Relaxed point defects in AgCuZnSnSe4 (I-4)

Each is one defect in a periodic cell, named by the atoms that it adds and removes. Nearby atoms may have rearranged, and its site needn't be the most stable one. Unless it was free, the lattice is the bulk crystal's, which may come from another functional.

Sn in place of one Zn atom (Ag6Cu6Se24Sn7Zn5, charge +2), loosely relaxed in r2SCAN:
48
Lattice="2.9158 -8.7474 -5.8012 2.9158 8.7474 -5.8012 8.7474 -2.9158 5.8012" pbc="T T T"
Cu 5.875 -2.957 -8.752
Se 4.452 -1.528 -7.369
Se 7.203 1.528 -7.369
Se 7.138 -4.375 -7.26
Se 10.371 -1.461 -7.274
Se 4.5 4.384 -7.274
Ag 8.779 -2.939 -5.853
Zn 5.835 -5.857 -5.796
Sn 5.827 0.004 -5.801
Zn 5.811 5.833 -5.797
Se 13.129 -1.337 -4.35
Se 7.305 -7.148 -4.33
Se 4.379 -4.529 -4.334
Se 10.194 -4.526 -4.334
Se 10.217 1.311 -4.329
Se 7.296 4.529 -4.337
Se 4.362 7.165 -4.339
Se 7.357 -1.375 -4.241
Se 4.305 1.363 -4.218
Sn 5.914 -8.812 -2.967
Cu 2.847 -5.784 -2.953
Sn 11.582 -2.851 -2.972
Cu 8.759 -5.846 -2.918
Cu 2.855 -0.052 -2.862
Cu 8.775 0.048 -2.864
Sn 11.647 2.912 -2.893
Sn 5.773 -2.989 -2.821
Sn 5.902 2.994 -2.828
Se 10.075 -7.292 -1.483
Se 7.448 -4.392 -1.48
Se 4.234 -1.46 -1.455
Se 10.038 -1.463 -1.457
Se 1.601 1.468 -1.482
Se 10.065 4.369 -1.488
Se 7.429 1.465 -1.447
Zn 8.765 -8.732 -0.002
Ag 11.635 -5.862 0.031
Ag 5.865 -5.813 0.027
Zn 8.725 -2.935 0.03
Ag 5.842 -0.01 0.007
Ag 11.648 0.012 -0.03
Zn 8.775 2.928 0.004
Se 10.189 -4.256 1.478
Se 7.295 -1.596 1.48
Se 10.201 1.586 1.479
Cu 5.842 -2.916 2.884
Sn 8.742 -0.005 2.904
Ag 8.748 -2.919 5.752

Zn in place of one Cu atom (Ag12Cu11Se48Sn12Zn13, charge +1), relaxed in r2SCAN:
96
Lattice="-8.7474 -8.7474 -5.8012 8.7474 -8.7474 -5.8012 5.8316 -5.8316 11.6025" pbc="T T T"
Se -1.494 -15.927 -10.145
Zn 0.001 -14.584 -8.695
Se -1.348 -13.089 -7.253
Se 4.522 -13.122 -7.28
Se 1.343 -16.081 -7.248
Ag 2.935 -14.56 -5.789
Zn 5.841 -11.664 -5.795
Zn 0.033 -11.643 -5.765
Ag -2.911 -8.752 -5.802
Ag 2.917 -8.736 -5.794
Se 1.455 -18.821 -4.317
Se 4.375 -16.178 -4.32
Se -4.383 -12.981 -4.319
Se 1.457 -12.989 -4.311
Se 7.282 -12.991 -4.32
Se -1.457 -10.347 -4.317
Se 4.382 -10.338 -4.324
Se 1.442 -7.153 -4.326
Se -4.365 -7.14 -4.321
Cu 2.911 -17.49 -2.901
Sn -0.003 -14.58 -2.886
Sn 5.826 -14.581 -2.897
Cu -2.923 -11.663 -2.897
Cu 2.92 -11.655 -2.899
Cu 8.747 -11.679 -2.9
Sn -5.806 -8.77 -2.942
Sn 5.81 -8.776 -2.856
Sn 0.001 -8.749 -2.897
Cu -2.897 -5.826 -2.899
Cu 2.894 -5.834 -2.903
Se 4.239 -18.955 -1.488
Se 1.599 -16.033 -1.474
Se 7.429 -16.034 -1.48
Se -1.602 -13.123 -1.476
Se 4.237 -13.121 -1.479
Se -4.241 -10.195 -1.476
Se 1.597 -10.2 -1.478
Se 7.436 -10.22 -1.474
Se -1.595 -7.296 -1.478
Se 4.223 -7.286 -1.48
Se 1.59 -4.371 -1.479
Zn 2.894 -20.379 -0.031
Ag 5.814 -17.48 -0.016
Zn 2.91 -14.566 -0.002
Zn 8.741 -14.575 -0.004
Ag -0.001 -11.666 -0.001
Ag 5.827 -11.67 0.016
Zn 8.708 -8.782 0.041
Zn -2.917 -8.739 0.002
Zn 2.906 -8.746 0.007
Ag 5.81 -5.856 0.022
Ag 0.001 -5.834 0.001
Zn 2.914 -2.93 -0.005
Se 7.325 -19.068 1.457
Se -1.465 -15.899 1.478
Se 4.374 -15.89 1.479
Se 10.194 -15.904 1.477
Se 1.458 -13.263 1.484
Se 7.298 -13.262 1.484
Se -1.467 -10.068 1.475
Se 4.36 -10.068 1.479
Se 1.455 -7.431 1.483
Se 7.288 -7.428 1.493
Se 1.456 -1.61 1.478
Sn 2.887 -17.477 2.859
Sn 8.767 -17.467 2.943
Cu -0.004 -14.586 2.9
Cu 5.828 -14.565 2.904
Cu 11.66 -14.581 2.898
Sn -2.919 -11.668 2.889
Sn 2.911 -11.666 2.899
Sn 8.742 -11.662 2.906
Cu -0.009 -8.751 2.899
Cu 5.816 -8.751 2.901
Sn 2.914 -5.84 2.898
Se 1.323 -16.048 4.324
Se 7.141 -16.029 4.329
Se -1.325 -13.121 4.316
Se 4.507 -13.112 4.326
Se 10.344 -13.119 4.321
Se 1.317 -10.206 4.323
Se 7.145 -10.208 4.319
Se 4.51 -7.285 4.324
Se 1.323 -4.384 4.323
Zn 0.024 -11.695 5.77
Zn 5.827 -11.657 5.8
Ag 2.918 -8.747 5.8
Ag 8.741 -8.747 5.794
Zn 5.827 -5.831 5.801
Ag 2.916 -2.918 5.798
Se 10.195 -10.359 7.279
Se 4.38 -10.337 7.28
Se 4.372 -4.517 7.278
Sn 5.832 -8.745 8.7
Se 4.231 -7.295 10.123
Ag 5.852 -5.852 11.586

Cu in place of one Zn atom (Ag12Cu13Se48Sn12Zn11, charge -1), relaxed in r2SCAN:
96
Lattice="-8.7474 -8.7474 -5.8012 8.7474 -8.7474 -5.8012 5.8316 -5.8316 11.6025" pbc="T T T"
Se -1.464 -15.903 -10.106
Cu 0.038 -14.592 -8.692
Se 1.277 -16.081 -7.251
Se -1.316 -13.134 -7.282
Se 4.515 -13.119 -7.276
Ag 2.901 -20.381 -5.767
Ag 2.886 -14.607 -5.835
Zn 0.008 -11.684 -5.801
Zn 5.826 -11.659 -5.798
Zn -5.836 -11.65 -5.793
Ag 2.91 -8.749 -5.8
Ag 8.747 -8.746 -5.79
Se 1.419 -18.775 -4.35
Se 4.37 -16.177 -4.323
Se -4.377 -12.979 -4.325
Se 1.447 -13.002 -4.316
Se 7.286 -12.983 -4.326
Se 4.366 -10.352 -4.329
Se -1.444 -10.35 -4.325
Se -4.365 -7.151 -4.335
Se 1.453 -7.145 -4.318
Cu 2.909 -17.533 -2.921
Sn -0.037 -14.61 -2.923
Sn 5.83 -14.581 -2.908
Cu -2.917 -11.656 -2.898
Cu 2.908 -11.678 -2.904
Cu 8.732 -11.647 -2.893
Sn 5.858 -8.796 -2.883
Sn -5.853 -8.703 -2.878
Sn 0.003 -8.749 -2.901
Cu -2.915 -5.828 -2.901
Cu 2.937 -5.833 -2.902
Se 4.24 -18.965 -1.477
Se 1.603 -16.029 -1.497
Se 7.433 -16.024 -1.478
Se -1.594 -13.116 -1.472
Se 4.24 -13.13 -1.476
Se -4.244 -10.193 -1.486
Se 1.605 -10.198 -1.479
Se 7.475 -10.171 -1.457
Se -1.594 -7.295 -1.479
Se 4.256 -7.301 -1.487
Se 1.612 -4.366 -1.485
Ag 0.006 -17.494 -0.025
Ag 5.834 -17.494 -0.002
Zn -2.914 -14.567 -0.003
Zn 2.916 -14.595 -0.012
Zn 8.743 -14.562 0.004
Ag 0.008 -11.662 0.003
Ag 5.864 -11.642 -0.04
Cu 8.741 -8.757 0.003
Zn -2.928 -8.75 -0.004
Zn 2.93 -8.738 -0.004
Ag 5.854 -5.858 0.039
Ag 0.009 -5.827 -0.003
Se 7.304 -19.088 1.476
Se -1.457 -15.898 1.473
Se 4.377 -15.893 1.483
Se 10.201 -15.895 1.48
Se 1.474 -13.263 1.476
Se 7.304 -13.244 1.484
Se -1.463 -10.062 1.482
Se 4.383 -10.066 1.475
Se 7.329 -7.474 1.45
Se 1.472 -7.425 1.48
Se 1.474 -1.589 1.489
Sn 2.927 -17.505 2.898
Sn 8.756 -17.496 2.902
Cu 0.008 -14.578 2.897
Cu 5.847 -14.568 2.898
Cu 11.665 -14.575 2.904
Sn -2.912 -11.665 2.9
Sn 2.925 -11.659 2.893
Sn 8.792 -11.639 2.883
Cu 0.004 -8.738 2.9
Cu 5.848 -8.72 2.884
Sn 2.918 -5.821 2.905
Se 1.324 -16.048 4.316
Se 7.149 -16.049 4.32
Se -1.314 -13.119 4.321
Se 4.519 -13.114 4.32
Se 10.345 -13.127 4.334
Se 1.322 -10.21 4.316
Se 7.153 -10.218 4.311
Se 4.514 -7.28 4.322
Se 1.323 -4.366 4.324
Ag 2.924 -14.585 5.793
Zn 0.008 -11.666 5.802
Zn 5.838 -11.653 5.797
Zn 11.676 -11.687 5.805
Ag 2.918 -8.747 5.8
Se 4.384 -10.341 7.284
Se 10.219 -10.342 7.267
Se 4.38 -4.512 7.283
Sn 5.841 -8.743 8.701
Se 4.24 -7.296 10.122

One Cu vacancy (Ag12Cu11Se48Sn12Zn12, charge -1), relaxed in r2SCAN:
95
Lattice="-8.7474 -8.7474 -5.8012 8.7474 -8.7474 -5.8012 5.8316 -5.8316 11.6025" pbc="T T T"
Ag -0.048 -17.43 -11.537
Se -1.475 -15.86 -10.041
Se 1.284 -16.053 -7.362
Se -1.282 -13.108 -7.363
Se 4.502 -13.104 -7.277
Ag 2.864 -14.633 -5.867
Ag -2.857 -14.528 -5.863
Zn 0.058 -17.491 -5.849
Zn -0.044 -11.683 -5.847
Zn 5.821 -11.657 -5.806
Zn -5.833 -11.646 -5.793
Ag 2.916 -8.748 -5.793
Se 1.446 -12.987 -4.351
Se 1.456 -18.822 -4.315
Se 4.369 -16.168 -4.331
Se -4.368 -12.992 -4.338
Se 7.279 -12.978 -4.319
Se 4.369 -10.356 -4.314
Se -1.445 -10.345 -4.325
Se -4.376 -7.169 -4.319
Se 1.455 -7.141 -4.311
Cu 2.926 -17.5 -2.895
Sn 0 -14.587 -2.932
Sn 5.828 -14.584 -2.903
Cu -2.911 -11.669 -2.909
Cu 2.894 -11.679 -2.911
Cu 8.746 -11.647 -2.903
Sn -5.838 -8.741 -2.869
Sn -0.004 -8.744 -2.903
Sn 5.838 -8.741 -2.93
Cu -2.931 -5.828 -2.896
Cu 2.936 -5.824 -2.894
Se 4.232 -18.958 -1.454
Se 1.592 -16.029 -1.49
Se 7.412 -16.038 -1.465
Se -1.588 -13.136 -1.491
Se 4.221 -13.133 -1.484
Se -4.223 -10.212 -1.481
Se 1.592 -10.2 -1.482
Se 7.409 -10.205 -1.478
Se -1.597 -7.291 -1.475
Se 4.247 -7.303 -1.473
Se 1.603 -4.362 -1.476
Ag -0.005 -17.484 0
Zn -2.917 -14.572 0
Zn 2.912 -14.587 0.004
Zn 8.749 -14.583 0
Ag -0.007 -11.662 -0.002
Ag 5.824 -11.672 -0.005
Zn -2.922 -8.748 0.001
Zn 2.918 -8.744 -0.007
Ag 0.004 -5.826 0.004
Ag 5.882 -17.554 0.065
Se 7.308 -7.436 1.441
Se -1.464 -15.886 1.487
Se 4.354 -15.911 1.473
Se 10.212 -15.883 1.484
Se 1.464 -13.252 1.481
Se 7.291 -13.265 1.48
Se -1.469 -10.066 1.488
Se 4.368 -10.066 1.479
Se 1.466 -7.431 1.484
Se 1.47 -1.583 1.48
Se 7.305 -19.128 1.559
Sn 2.922 -17.5 2.935
Sn 8.741 -17.501 2.869
Cu -0.005 -14.555 2.912
Cu 5.825 -14.597 2.896
Cu 11.672 -14.57 2.912
Sn -2.915 -11.656 2.929
Sn 2.918 -11.66 2.908
Sn 8.749 -11.671 2.901
Cu -0.005 -8.741 2.907
Cu 5.851 -8.735 2.877
Sn 2.923 -5.826 2.895
Se 1.309 -16.029 4.321
Se 7.168 -16.041 4.32
Se -1.317 -13.103 4.349
Se 4.523 -13.115 4.319
Se 10.345 -13.111 4.33
Se 1.324 -10.206 4.325
Se 7.15 -10.208 4.316
Se 4.524 -7.282 4.312
Se 1.317 -4.38 4.313
Ag 2.919 -14.578 5.797
Zn 5.83 -11.655 5.806
Zn -0.011 -11.616 5.845
Ag 2.922 -8.738 5.803
Ag 2.916 -2.922 5.799
Zn 11.677 -11.702 5.85
Se 4.378 -10.34 7.292
Se 10.207 -10.318 7.281
Se 4.39 -4.504 7.292
Sn 5.832 -8.738 8.712
Se 4.25 -7.28 10.142

As in place of one Se atom (Ag6AsCu6Se23Sn6Zn6, charge +1), loosely relaxed in r2SCAN:
48
Lattice="2.9158 -8.7474 -5.8012 2.9158 8.7474 -5.8012 8.7474 -2.9158 5.8012" pbc="T T T"
Sn 8.656 -0.029 -8.762
Cu 5.769 2.826 -8.811
Cu 5.928 -2.799 -8.744
Se 10.317 -1.457 -7.392
Se 5.065 -0.899 -7.43
As 6.654 1.118 -7.428
Se 4.47 4.325 -7.367
Se 7.124 -4.304 -7.227
Zn 5.868 -5.856 -5.809
Ag 8.828 -2.909 -5.842
Ag 2.922 2.967 -5.753
Ag 8.74 2.929 -5.657
Zn 6.053 0.146 -5.247
Se 13.061 -1.259 -4.515
Se 4.403 7.124 -4.493
Se 7.275 -7.178 -4.321
Se 4.43 -4.581 -4.284
Se 10.249 -4.473 -4.289
Se 10.168 1.242 -4.332
Se 7.212 4.494 -4.337
Se 7.418 -1.44 -4.156
Se 4.337 1.388 -4.173
Cu 8.729 -5.79 -2.969
Sn 11.707 -2.795 -2.96
Sn 11.611 2.898 -2.925
Sn 5.824 -2.971 -2.825
Cu 2.895 -0.028 -2.839
Cu 8.774 0.007 -2.771
Sn 5.824 2.971 -2.78
Se 10.06 -7.26 -1.561
Se 4.245 -1.489 -1.462
Se 1.59 1.48 -1.47
Se 10.032 4.361 -1.524
Se 7.396 -4.466 -1.434
Se 10.122 -1.477 -1.403
Se 7.434 1.484 -1.41
Zn 8.664 -8.701 -0.154
Zn 2.89 -2.998 -0.108
Zn 8.741 -2.953 -0.019
Ag 5.837 -0.023 0.011
Zn 8.782 2.942 0.043
Ag 11.391 -6.15 0.313
Se 10.195 -4.227 1.5
Se 7.329 -1.601 1.46
Se 10.244 1.67 1.548
Cu 5.823 -2.93 2.814
Sn 8.778 0.006 2.883
Ag 8.716 -2.921 5.734

As in place of one Se atom (Ag12AsCu12Se47Sn12Zn12, charge -1), relaxed in r2SCAN:
96
Lattice="-8.7474 -8.7474 -5.8012 8.7474 -8.7474 -5.8012 5.8316 -5.8316 11.6025" pbc="T T T"
Se -1.47 -15.896 -10.14
Cu 0.025 -14.609 -8.706
Se -1.309 -13.124 -7.308
Se 4.53 -13.105 -7.273
As 1.262 -15.922 -7.213
Zn 0.047 -17.443 -5.858
Ag -2.879 -14.592 -5.797
Ag 2.9 -14.621 -5.846
Zn 0.014 -11.688 -5.802
Zn -5.841 -11.65 -5.788
Zn 5.836 -11.65 -5.8
Ag -8.724 -8.765 -5.769
Ag -2.916 -8.761 -5.792
Ag 2.913 -8.75 -5.798
Se 1.432 -18.812 -4.326
Se 4.379 -16.162 -4.318
Se -4.372 -12.993 -4.332
Se 1.468 -12.98 -4.303
Se 7.285 -12.975 -4.315
Se -1.443 -10.361 -4.326
Se 4.381 -10.339 -4.318
Se -4.385 -7.184 -4.324
Se 1.447 -7.157 -4.315
Cu 2.906 -17.497 -2.912
Sn -0.007 -14.588 -2.913
Sn 5.844 -14.589 -2.899
Cu -2.925 -11.658 -2.905
Cu 2.925 -11.653 -2.891
Cu 8.759 -11.639 -2.904
Sn -0.011 -8.752 -2.897
Sn 5.854 -8.755 -2.898
Cu -2.944 -5.847 -2.909
Cu 2.921 -5.836 -2.899
Sn -5.938 -8.646 -2.801
Se 4.228 -18.959 -1.484
Se 1.593 -16.032 -1.48
Se 7.445 -16.031 -1.467
Se -1.598 -13.127 -1.485
Se 4.238 -13.135 -1.478
Se -4.242 -10.181 -1.517
Se 1.597 -10.192 -1.471
Se 7.419 -10.217 -1.468
Se -1.605 -7.295 -1.477
Se 4.249 -7.297 -1.48
Se 1.604 -4.37 -1.482
Ag 5.826 -17.493 -0.01
Zn -2.92 -14.568 0
Zn 2.912 -14.581 -0.003
Zn 8.754 -14.572 0.005
Ag -0.007 -11.664 0.001
Ag 5.827 -11.665 0.005
Ag -5.819 -11.622 -0.015
Zn -2.951 -8.763 -0.016
Zn 2.916 -8.735 0.002
Ag -0.005 -5.826 0
Se 7.3 -19.083 1.458
Se -1.469 -15.898 1.476
Se 4.361 -15.898 1.482
Se 10.2 -15.898 1.489
Se 1.46 -13.262 1.482
Se 7.294 -13.263 1.485
Se -1.471 -10.059 1.477
Se 4.361 -10.068 1.485
Se 7.288 -7.459 1.502
Se 1.464 -7.422 1.485
Se 1.495 -1.597 1.491
Sn 2.906 -17.485 2.918
Sn 8.75 -17.511 2.903
Cu -0.014 -14.573 2.9
Cu 5.832 -14.585 2.903
Cu 11.668 -14.575 2.903
Sn -2.913 -11.662 2.9
Sn 2.914 -11.669 2.907
Sn 8.754 -11.663 2.899
Cu 5.814 -8.752 2.915
Cu -0.003 -8.749 2.9
Sn 2.917 -5.82 2.905
Se 7.154 -16.051 4.321
Se 1.303 -16.03 4.325
Se -1.324 -13.112 4.328
Se 4.514 -13.122 4.324
Se 10.34 -13.121 4.326
Se 1.316 -10.216 4.321
Se 7.147 -10.218 4.326
Se 4.499 -7.281 4.336
Se 1.322 -4.367 4.326
Zn 0.024 -11.686 5.822
Zn 5.83 -11.663 5.804
Zn 11.655 -11.665 5.801
Ag 2.911 -8.759 5.811
Ag 8.746 -8.75 5.799
Se 4.377 -10.354 7.291
Se 10.211 -10.34 7.284
Se 4.373 -4.502 7.278
Sn 5.832 -8.751 8.703
Se 4.249 -7.284 10.124

As in place of one Se atom (Ag12AsCu12Se47Sn12Zn12, atomic moments summing to 0.7 μB), relaxed in r2SCAN:
96
Lattice="-8.7474 -8.7474 -5.8012 8.7474 -8.7474 -5.8012 5.8316 -5.8316 11.6025" pbc="T T T"
Se -1.436 -15.896 -10.096
Cu 0.034 -14.553 -8.693
Se -1.339 -13.103 -7.285
Se 4.521 -13.11 -7.292
As 1.248 -15.941 -7.233
Ag 2.914 -20.39 -5.812
Zn 0.042 -17.449 -5.819
Ag 2.893 -14.573 -5.841
Zn -0.002 -11.665 -5.802
Zn 5.832 -11.652 -5.798
Zn -5.845 -11.648 -5.789
Ag -2.909 -8.762 -5.802
Se 1.434 -18.828 -4.314
Se 4.343 -16.18 -4.347
Se -4.387 -12.99 -4.329
Se 1.441 -12.991 -4.317
Se 7.282 -12.98 -4.32
Se -1.451 -10.355 -4.32
Se 4.382 -10.334 -4.317
Se -4.38 -7.183 -4.333
Se 1.446 -7.155 -4.318
Cu 2.903 -17.507 -2.908
Sn -0.016 -14.598 -2.892
Sn 5.819 -14.585 -2.916
Cu -2.927 -11.668 -2.909
Cu 2.915 -11.665 -2.904
Cu 8.748 -11.648 -2.907
Sn -0.008 -8.75 -2.9
Sn 5.843 -8.755 -2.878
Cu -2.937 -5.854 -2.912
Cu 2.911 -5.832 -2.898
Sn -5.903 -8.674 -2.827
Se 4.233 -18.96 -1.485
Se 1.599 -16.038 -1.476
Se 7.419 -16.031 -1.487
Se -1.601 -13.125 -1.481
Se 4.237 -13.128 -1.482
Se -4.246 -10.199 -1.511
Se 1.594 -10.204 -1.483
Se 7.439 -10.205 -1.461
Se -1.605 -7.3 -1.477
Se 4.239 -7.293 -1.477
Se 1.597 -4.366 -1.477
Zn 2.922 -20.405 0.01
Ag 5.821 -17.494 -0.011
Zn 2.912 -14.579 -0.001
Zn 8.742 -14.573 -0.004
Ag -0.007 -11.664 0.002
Ag 5.831 -11.669 0.006
Zn -2.948 -8.77 -0.026
Zn 2.911 -8.745 -0.001
Ag -0.005 -5.833 -0.005
Ag 5.846 -5.847 0.018
Ag -0.002 -0.015 0.007
Se 7.312 -19.071 1.45
Se -1.47 -15.899 1.475
Se 4.362 -15.902 1.48
Se 10.196 -15.895 1.477
Se 1.457 -13.265 1.48
Se 7.294 -13.266 1.487
Se -1.478 -10.059 1.472
Se 4.361 -10.072 1.478
Se 7.28 -7.453 1.506
Se 1.456 -7.432 1.48
Se 1.472 -1.582 1.491
Sn 2.893 -17.48 2.905
Sn 8.745 -17.486 2.9
Cu -0.017 -14.576 2.898
Cu 5.825 -14.582 2.899
Cu 11.66 -14.576 2.898
Sn -2.917 -11.667 2.894
Sn 2.913 -11.67 2.901
Sn 8.747 -11.671 2.916
Cu -0.013 -8.753 2.899
Cu 5.808 -8.757 2.914
Sn 2.91 -5.833 2.9
Se 1.302 -16.03 4.325
Se 7.147 -16.041 4.323
Se -1.331 -13.115 4.324
Se 4.512 -13.118 4.321
Se 10.355 -13.122 4.338
Se 1.314 -10.214 4.314
Se 7.142 -10.215 4.327
Se 4.496 -7.284 4.333
Se 1.313 -4.377 4.319
Ag 8.743 -14.576 5.8
Zn 0.026 -11.687 5.802
Zn 5.826 -11.664 5.805
Ag 2.909 -8.762 5.808
Ag 8.743 -8.752 5.799
Zn 5.824 -5.826 5.8
Se 4.374 -10.351 7.291
Se 10.209 -10.348 7.284
Se 4.368 -4.506 7.274
Sn 5.831 -8.752 8.7
Se 4.231 -7.291 10.117

As in place of one Ag atom (Ag5AsCu6Se24Sn6Zn6, charge +2), loosely relaxed in r2SCAN:
48
Lattice="2.9158 -8.7474 -5.8012 2.9158 8.7474 -5.8012 8.7474 -2.9158 5.8012" pbc="T T T"
As 5.836 -0.002 -11.582
Cu 5.796 -2.919 -8.723
Se 7.106 -4.403 -7.3
Se 4.531 -1.453 -7.284
Se 10.312 -1.472 -7.287
Se 7.129 1.452 -7.259
Se 4.519 4.341 -7.286
Ag 2.93 -2.911 -5.823
Ag 8.699 -2.938 -5.832
Zn 5.819 -0.008 -5.761
Ag 2.931 2.872 -5.814
Ag 8.745 2.913 -5.795
Zn 5.858 -5.794 -5.72
Se 7.308 -7.169 -4.328
Se 4.367 -4.492 -4.316
Se 10.185 -4.507 -4.347
Se 7.288 -1.33 -4.328
Se 13.086 -1.309 -4.337
Se 4.359 1.307 -4.295
Se 10.216 1.316 -4.306
Se 7.286 4.505 -4.29
Se 4.405 7.104 -4.319
Sn 5.845 -8.692 -2.864
Cu 2.938 -5.855 -2.919
Cu 8.721 -5.798 -2.919
Sn 11.618 -2.979 -2.859
Sn 5.842 -2.906 -2.894
Cu 2.904 -0.023 -2.882
Cu 8.726 -0.001 -2.922
Sn 5.817 2.902 -2.89
Se 10.045 -7.258 -1.482
Se 7.414 -4.37 -1.472
Se 4.252 -1.455 -1.462
Se 10.069 -1.454 -1.501
Se 1.572 1.472 -1.464
Se 7.469 1.495 -1.492
Se 10.105 4.379 -1.472
Zn 8.687 -8.713 -0.073
Zn 2.986 -2.977 -0.059
Zn 8.75 -2.915 -0.027
Ag 5.878 0.016 -0.033
Zn 8.735 2.887 0.065
Se 10.228 -4.214 1.454
Se 7.288 -1.615 1.46
Se 10.217 1.551 1.471
Sn 8.839 -5.861 2.839
Cu 5.83 -2.896 2.891
Sn 8.662 0.033 2.861

As in place of one Cu atom (Ag6AsCu5Se24Sn6Zn6, charge +2), relaxed in r2SCAN:
48
Lattice="2.9158 -8.7474 -5.8012 2.9158 8.7474 -5.8012 8.7474 -2.9158 5.8012" pbc="T T T"
Cu 5.83 -2.958 -8.715
As 5.833 2.912 -8.692
Se 7.165 -4.378 -7.284
Se 4.534 -1.482 -7.286
Se 10.361 -1.494 -7.282
Se 7.27 1.309 -7.168
Se 4.394 4.491 -7.224
Zn 5.887 -5.88 -5.856
Ag 8.753 -2.934 -5.807
Zn 5.747 -0.071 -5.713
Se 4.472 -4.392 -4.407
Se 13.03 -1.427 -4.392
Se 7.296 -7.143 -4.32
Se 10.193 -4.532 -4.34
Se 7.307 -1.332 -4.33
Se 4.363 1.337 -4.317
Se 10.205 1.296 -4.332
Se 7.295 4.489 -4.324
Se 4.357 7.14 -4.307
Sn 5.911 -8.819 -2.958
Cu 8.75 -5.835 -2.91
Cu 2.908 0.04 -2.899
Cu 8.724 0.017 -2.915
Sn 5.84 2.908 -2.887
Sn 11.585 -3.006 -2.824
Sn 5.898 -2.84 -2.807
Se 10.084 -7.288 -1.492
Se 7.463 -4.368 -1.47
Se 10.042 -1.454 -1.493
Se 4.207 -1.443 -1.472
Se 1.582 1.475 -1.479
Se 7.425 1.452 -1.476
Se 10.039 4.383 -1.466
Zn 8.712 -8.693 -0.077
Ag 5.882 -5.792 0.003
Ag 11.595 -5.779 -0.028
Zn 8.746 -2.891 0.022
Ag 0.054 -0.041 -0.043
Ag 5.826 -0.001 -0.01
Ag 11.625 -0.046 -0.001
Zn 8.738 2.895 -0.001
Zn 2.973 -2.874 0.069
Se 10.209 -4.202 1.492
Se 7.285 -1.586 1.473
Se 10.207 1.594 1.461
Sn 8.651 -5.748 2.822
Cu 5.844 -2.922 2.871
Sn 8.752 0.005 2.877

One Sn vacancy (Ag6Cu6Se24Sn5Zn6, charge -4), relaxed in r2SCAN+rVV10:
47
Lattice="2.902 -8.706 -5.7655 2.902 8.706 -5.7655 8.706 -2.902 5.7655" pbc="T T T"
Cu 5.953 -2.986 -8.577
Cu 5.764 2.884 -8.569
Se 4.562 -1.477 -7.263
Se 10.285 -1.462 -7.231
Se 7.117 1.437 -7.152
Se 4.472 4.392 -7.171
Ag 8.551 -3.002 -5.889
Zn 5.867 -5.613 -5.842
Ag 2.922 -2.883 -5.778
Zn 11.589 -0.013 -5.759
Ag 2.979 2.756 -5.684
Ag 8.612 3.059 -5.651
Zn 5.634 0.053 -5.633
Se 7.242 -7.143 -4.356
Se 10.186 -4.491 -4.367
Se 7.269 -1.335 -4.309
Se 13.036 -1.339 -4.263
Se 10.138 1.301 -4.307
Se 4.38 7.137 -4.305
Se 4.329 -4.506 -4.24
Se 4.507 1.436 -4.14
Se 7.085 4.375 -4.112
Cu 8.712 -5.808 -2.964
Cu 2.968 0.101 -2.991
Cu 8.627 5.728 -2.979
Sn 5.791 -8.67 -2.868
Sn 5.796 -2.861 -2.871
Sn 11.605 2.896 -2.887
Sn 11.576 -2.963 -2.833
Cu 8.596 0.085 -2.804
Se 7.278 1.622 -1.643
Se 4.33 4.156 -1.628
Se 10.028 -7.273 -1.487
Se 7.395 -4.37 -1.485
Se 4.189 -1.426 -1.472
Se 9.989 -1.425 -1.49
Se 10.001 4.322 -1.472
Se 1.588 1.472 -1.447
Ag 5.96 0.067 -0.139
Zn 8.654 2.688 -0.098
Zn 8.684 -2.879 -0.008
Ag 11.598 5.782 -0.025
Zn 3.098 -2.963 0.115
Se 10.166 -4.175 1.474
Se 7.219 -1.599 1.489
Se 10.214 1.618 1.467
Sn 8.764 -0.001 2.832

One Sn vacancy (Ag6Cu6Se24Sn5Zn6, charge -3, atomic moments summing to 0.8 μB), relaxed in r2SCAN+rVV10:
47
Lattice="2.902 -8.706 -5.7655 2.902 8.706 -5.7655 8.706 -2.902 5.7655" pbc="T T T"
Cu 5.897 -2.949 -8.61
Sn 8.684 0.033 -8.63
Cu 5.778 2.893 -8.569
Se 7.202 -4.472 -7.385
Se 4.533 -1.479 -7.256
Se 10.285 -1.46 -7.239
Se 4.472 4.383 -7.17
Se 7.123 1.449 -7.148
Zn 5.879 -5.64 -5.851
Ag 8.57 -2.981 -5.86
Ag 2.908 -2.891 -5.753
Zn 11.593 -0.011 -5.775
Zn 5.636 0.065 -5.661
Ag 3.008 2.755 -5.657
Ag 8.603 3.086 -5.632
Se 7.238 -7.145 -4.354
Se 10.178 -4.492 -4.362
Se 4.342 -4.516 -4.257
Se 7.251 -1.326 -4.312
Se 13.049 -1.324 -4.272
Se 10.138 1.312 -4.324
Se 4.388 7.122 -4.313
Se 4.522 1.419 -4.118
Se 7.06 4.362 -4.075
Cu 8.703 -5.81 -2.959
Cu 2.975 0.092 -2.979
Cu 8.627 5.722 -2.99
Sn 5.793 -2.877 -2.872
Sn 11.585 -2.945 -2.864
Sn 11.608 2.893 -2.883
Cu 8.636 0.049 -2.833
Se 7.296 1.556 -1.63
Se 10.031 -7.265 -1.491
Se 7.392 -4.375 -1.48
Se 4.192 -1.437 -1.469
Se 10.01 -1.419 -1.472
Se 1.59 1.466 -1.455
Se 10.006 4.339 -1.477
Ag 5.944 0.046 -0.108
Zn 8.645 2.738 -0.117
Zn 8.686 -2.886 -0.011
Ag 11.607 5.783 -0.013
Zn 3.106 -2.983 0.106
Se 10.202 1.605 1.436
Se 10.161 -4.176 1.482
Se 7.224 -1.603 1.486
Sn 8.756 -0.002 2.838
